Relaxed structures from a DFT study of C2H5 adsorbed on Al/Rh-terminated RhAl(110)

They can include metastable forms and reference structures, such as a clean host or a free molecule. Learned potentials proposed many of the starting structures, and made any amorphous part.

A slab (Al32C2H5Rh32), relaxed in rev-vdW-DF2 with the first 32 atoms held:
71
Lattice="10.3569 0 0 -3.4523 9.7646 0 0 0 22.5" pbc="T T F"
Rh 0.863 1.221 6
Al 3.452 1.221 6
Rh 6.042 1.221 6
Al 8.631 1.221 6
Al 0 3.662 6
Rh 2.589 3.662 6
Al 5.178 3.662 6
Rh 7.768 3.662 6
Rh -0.863 6.103 6
Al 1.726 6.103 6
Rh 4.315 6.103 6
Al 6.905 6.103 6
Al -1.726 8.544 6
Rh 0.863 8.544 6
Al 3.452 8.544 6
Rh 6.042 8.544 6
Al 0 0 8.114
Rh 2.589 0 8.114
Al 5.178 0 8.114
Rh 7.768 0 8.114
Rh -0.863 2.441 8.114
Al 1.726 2.441 8.114
Rh 4.315 2.441 8.114
Al 6.905 2.441 8.114
Al -1.726 4.882 8.114
Rh 0.863 4.882 8.114
Al 3.452 4.882 8.114
Rh 6.042 4.882 8.114
Rh -2.589 7.324 8.114
Al 0 7.324 8.114
Rh 2.589 7.324 8.114
Al 5.179 7.324 8.114
Rh 0.859 1.224 10.184
Al 3.451 1.218 10.243
Rh 6.042 1.22 10.188
Al 8.632 1.222 10.249
Al -0.001 3.66 10.249
Rh 2.59 3.663 10.188
Al 5.181 3.666 10.244
Rh 7.771 3.659 10.185
Rh -0.862 6.103 10.188
Rh 4.292 6.12 10.186
Al 6.902 6.1 10.244
Al -1.724 8.546 10.243
Rh 0.884 8.529 10.187
Rh 6.041 8.543 10.187
Al 1.724 6.1 10.275
Al 3.455 8.547 10.275
Rh 2.591 -0.001 12.237
Rh 6.04 4.884 12.242
Rh 7.779 0.013 12.259
Rh -0.863 2.44 12.258
Rh 4.317 2.441 12.251
Rh 0.855 4.867 12.259
Rh -2.589 7.322 12.251
Al 0.007 0.002 12.434
Al 1.726 2.433 12.434
Al 6.906 2.45 12.44
Al 3.464 4.885 12.411
Al 8.623 4.878 12.441
Al -0.001 7.328 12.411
Rh 2.58 7.325 12.399
Al 5.178 7.313 12.412
Al 1.723 9.763 12.411
C 2.548 7.32 14.597
H 2.397 6.27 14.886
H 3.566 7.601 14.899
H 0.493 7.953 15.076
H 1.671 9.274 15.097
C 1.541 8.201 15.321
H 1.65 8.087 16.416

A slab (Al32C2H5Rh32), relaxed in rev-vdW-DF2 with the first 32 atoms held:
71
Lattice="10.3569 0 0 -3.4523 9.7646 0 0 0 22.5" pbc="T T F"
Rh 0.863 1.221 6
Al 3.452 1.221 6
Rh 6.042 1.221 6
Al 8.631 1.221 6
Al 0 3.662 6
Rh 2.589 3.662 6
Al 5.178 3.662 6
Rh 7.768 3.662 6
Rh -0.863 6.103 6
Al 1.726 6.103 6
Rh 4.315 6.103 6
Al 6.905 6.103 6
Al -1.726 8.544 6
Rh 0.863 8.544 6
Al 3.452 8.544 6
Rh 6.042 8.544 6
Al 0 0 8.114
Rh 2.589 0 8.114
Al 5.178 0 8.114
Rh 7.768 0 8.114
Rh -0.863 2.441 8.114
Al 1.726 2.441 8.114
Rh 4.315 2.441 8.114
Al 6.905 2.441 8.114
Al -1.726 4.882 8.114
Rh 0.863 4.882 8.114
Al 3.452 4.882 8.114
Rh 6.042 4.882 8.114
Rh -2.589 7.324 8.114
Al 0 7.324 8.114
Rh 2.589 7.324 8.114
Al 5.179 7.324 8.114
Rh 0.864 1.222 10.187
Rh 6.02 1.236 10.187
Al 8.629 1.219 10.243
Rh 2.612 3.645 10.186
Al 0.003 3.665 10.244
Rh 7.767 3.661 10.188
Rh -0.867 6.105 10.185
Al 1.724 6.099 10.244
Rh 4.314 6.102 10.187
Al 6.906 6.104 10.249
Al -1.727 8.542 10.249
Rh 0.863 8.545 10.188
Al 3.453 8.546 10.243
Rh 6.046 8.541 10.184
Al 3.45 1.218 10.275
Al 5.18 3.665 10.275
Rh 7.766 0.001 12.237
Rh 0.865 4.881 12.242
Rh -0.864 2.443 12.251
Rh 6.05 4.897 12.259
Rh -2.59 7.324 12.258
Rh 2.588 7.323 12.251
Rh -0.875 9.752 12.259
Al 5.183 0.001 12.412
Rh 4.32 2.434 12.398
Al 6.904 2.437 12.412
Al 1.725 2.453 12.411
Al -1.719 4.887 12.44
Al 3.442 4.879 12.411
Al -0.002 7.315 12.441
Al 5.178 7.331 12.434
Al 6.897 9.762 12.434
C 4.325 2.413 14.596
H 3.364 1.965 14.887
H 4.299 3.47 14.896
H 5.524 0.63 15.08
H 6.45 2.138 15.095
C 5.46 1.705 15.321
H 5.32 1.78 16.416

A slab (Al32C2H5Rh32), relaxed in rev-vdW-DF2 with the first 32 atoms held:
71
Lattice="10.3569 0 0 -3.4523 9.7646 0 0 0 22.5" pbc="T T F"
Rh 0.863 1.221 6
Al 3.452 1.221 6
Rh 6.042 1.221 6
Al 8.631 1.221 6
Al 0 3.662 6
Rh 2.589 3.662 6
Al 5.178 3.662 6
Rh 7.768 3.662 6
Rh -0.863 6.103 6
Al 1.726 6.103 6
Rh 4.315 6.103 6
Al 6.905 6.103 6
Al -1.726 8.544 6
Rh 0.863 8.544 6
Al 3.452 8.544 6
Rh 6.042 8.544 6
Al 0 0 8.114
Rh 2.589 0 8.114
Al 5.178 0 8.114
Rh 7.768 0 8.114
Rh -0.863 2.441 8.114
Al 1.726 2.441 8.114
Rh 4.315 2.441 8.114
Al 6.905 2.441 8.114
Al -1.726 4.882 8.114
Rh 0.863 4.882 8.114
Al 3.452 4.882 8.114
Rh 6.042 4.882 8.114
Rh -2.589 7.324 8.114
Al 0 7.324 8.114
Rh 2.589 7.324 8.114
Al 5.179 7.324 8.114
Rh 0.855 1.225 10.182
Al 3.444 1.226 10.242
Rh 6.049 1.223 10.192
Al -0.001 3.662 10.247
Rh 2.582 3.668 10.182
Al 5.178 3.667 10.237
Rh 7.774 3.658 10.184
Rh -0.858 6.098 10.184
Rh 4.31 6.115 10.2
Al 6.908 6.1 10.244
Al -1.731 8.542 10.237
Rh 0.864 8.536 10.192
Al 3.45 8.546 10.245
Rh 6.028 8.545 10.2
Al 8.625 1.217 10.27
Al 1.728 6.11 10.27
Rh 2.566 0.003 12.245
Rh 4.305 2.462 12.245
Rh 6.028 4.882 12.238
Rh -2.594 7.336 12.239
Rh -0.861 2.446 12.264
Rh 0.859 4.879 12.263
Rh 2.57 7.399 12.3
Rh 4.238 9.758 12.3
Al 10.343 0.005 12.402
Al 5.104 0.053 12.382
Al 1.729 2.439 12.434
Al 6.901 2.453 12.436
Al 3.443 4.894 12.401
Al 8.614 4.894 12.427
Al -0.012 7.323 12.436
Al 5.196 7.31 12.464
C 4.091 8.09 14.192
H 3.054 7.751 14.429
H 4.067 9.181 14.429
H 5.066 6.312 15.078
H 6.092 7.753 15.075
C 5.052 7.408 15.193
H 4.734 7.637 16.224

A slab (Al32C2H5Rh32), relaxed in rev-vdW-DF2 with the first 32 atoms held:
71
Lattice="10.3569 0 0 -3.4523 9.7646 0 0 0 22.5" pbc="T T F"
Rh 0.863 1.221 6
Al 3.452 1.221 6
Rh 6.042 1.221 6
Al 8.631 1.221 6
Al 0 3.662 6
Rh 2.589 3.662 6
Al 5.178 3.662 6
Rh 7.768 3.662 6
Rh -0.863 6.103 6
Al 1.726 6.103 6
Rh 4.315 6.103 6
Al 6.905 6.103 6
Al -1.726 8.544 6
Rh 0.863 8.544 6
Al 3.452 8.544 6
Rh 6.042 8.544 6
Al 0 0 8.114
Rh 2.589 0 8.114
Al 5.178 0 8.114
Rh 7.768 0 8.114
Rh -0.863 2.441 8.114
Al 1.726 2.441 8.114
Rh 4.315 2.441 8.114
Al 6.905 2.441 8.114
Al -1.726 4.882 8.114
Rh 0.863 4.882 8.114
Al 3.452 4.882 8.114
Rh 6.042 4.882 8.114
Rh -2.589 7.324 8.114
Al 0 7.324 8.114
Rh 2.589 7.324 8.114
Al 5.179 7.324 8.114
Rh 0.884 1.205 10.187
Rh 6.041 1.219 10.188
Al 8.633 1.222 10.243
Al -0.001 3.659 10.243
Rh 2.589 3.66 10.188
Al 5.179 3.663 10.249
Rh 7.764 3.664 10.184
Rh -0.862 6.104 10.187
Al 1.728 6.106 10.244
Rh 4.319 6.1 10.185
Al 6.903 6.101 10.249
Al 3.45 8.541 10.244
Rh 6.043 8.544 10.188
Rh 0.84 8.56 10.186
Al 3.455 1.224 10.275
Al -1.728 8.54 10.275
Rh -0.862 2.44 12.237
Rh 2.587 7.324 12.242
Rh 4.327 2.454 12.26
Rh 0.865 4.882 12.251
Rh 6.043 4.882 12.258
Rh 7.76 7.308 12.259
Rh 4.316 9.763 12.251
Al 0 0.004 12.412
Rh 2.584 0.006 12.398
Al 1.722 2.44 12.412
Al 6.912 2.444 12.434
Al 3.454 4.891 12.441
Al 8.631 4.874 12.434
Al 0.01 7.327 12.411
Al 5.171 7.319 12.44
Al 1.727 9.753 12.411
C 2.583 0.019 14.595
H 3.541 0.471 14.888
H -0.838 8.726 14.892
H 0.457 0.281 15.098
H 1.375 1.794 15.086
C 1.445 0.718 15.324
H 1.586 0.64 16.419

A slab (Al32C2H5Rh32), relaxed in rev-vdW-DF2 with the first 32 atoms held:
71
Lattice="10.3569 0 0 -3.4523 9.7646 0 0 0 22.5" pbc="T T F"
Rh 0.863 1.221 6
Al 3.452 1.221 6
Rh 6.042 1.221 6
Al 8.631 1.221 6
Al 0 3.662 6
Rh 2.589 3.662 6
Al 5.178 3.662 6
Rh 7.768 3.662 6
Rh -0.863 6.103 6
Al 1.726 6.103 6
Rh 4.315 6.103 6
Al 6.905 6.103 6
Al -1.726 8.544 6
Rh 0.863 8.544 6
Al 3.452 8.544 6
Rh 6.042 8.544 6
Al 0 0 8.114
Rh 2.589 0 8.114
Al 5.178 0 8.114
Rh 7.768 0 8.114
Rh -0.863 2.441 8.114
Al 1.726 2.441 8.114
Rh 4.315 2.441 8.114
Al 6.905 2.441 8.114
Al -1.726 4.882 8.114
Rh 0.863 4.882 8.114
Al 3.452 4.882 8.114
Rh 6.042 4.882 8.114
Rh -2.589 7.324 8.114
Al 0 7.324 8.114
Rh 2.589 7.324 8.114
Al 5.179 7.324 8.114
Rh 0.874 1.207 10.2
Al 3.455 1.224 10.249
Rh 6.025 1.216 10.209
Al 8.623 1.219 10.243
Al -0.008 3.661 10.242
Rh 2.581 3.668 10.18
Al 5.18 3.671 10.246
Rh 7.764 3.664 10.182
Rh -0.871 6.103 10.177
Al 1.728 6.107 10.231
Rh 4.325 6.103 10.177
Al 6.905 6.107 10.243
Al 3.45 8.545 10.248
Rh 6.043 8.545 10.188
Rh 0.855 8.558 10.209
Al -1.723 8.555 10.271
Rh 9.477 2.442 12.246
Rh 4.279 2.5 12.232
Rh 0.855 4.893 12.243
Rh 2.582 7.311 12.23
Rh 7.749 0.007 12.252
Rh 2.58 0.104 12.319
Rh 6.051 4.899 12.255
Rh 7.767 7.319 12.256
Al 10.342 0.001 12.432
Al 6.895 2.449 12.411
Al 1.676 2.49 12.401
Al 3.453 4.912 12.429
Al 8.629 4.874 12.444
Al -0.01 7.307 12.356
Al 5.166 7.332 12.436
Al 1.72 9.731 12.561
C 3.981 0.097 14.332
H -0.581 9.707 14.424
H 0.927 8.914 14.741
H 4 2.243 14.814
C 4.378 1.288 15.217
H 5.471 1.387 15.297
H 3.977 1.177 16.239
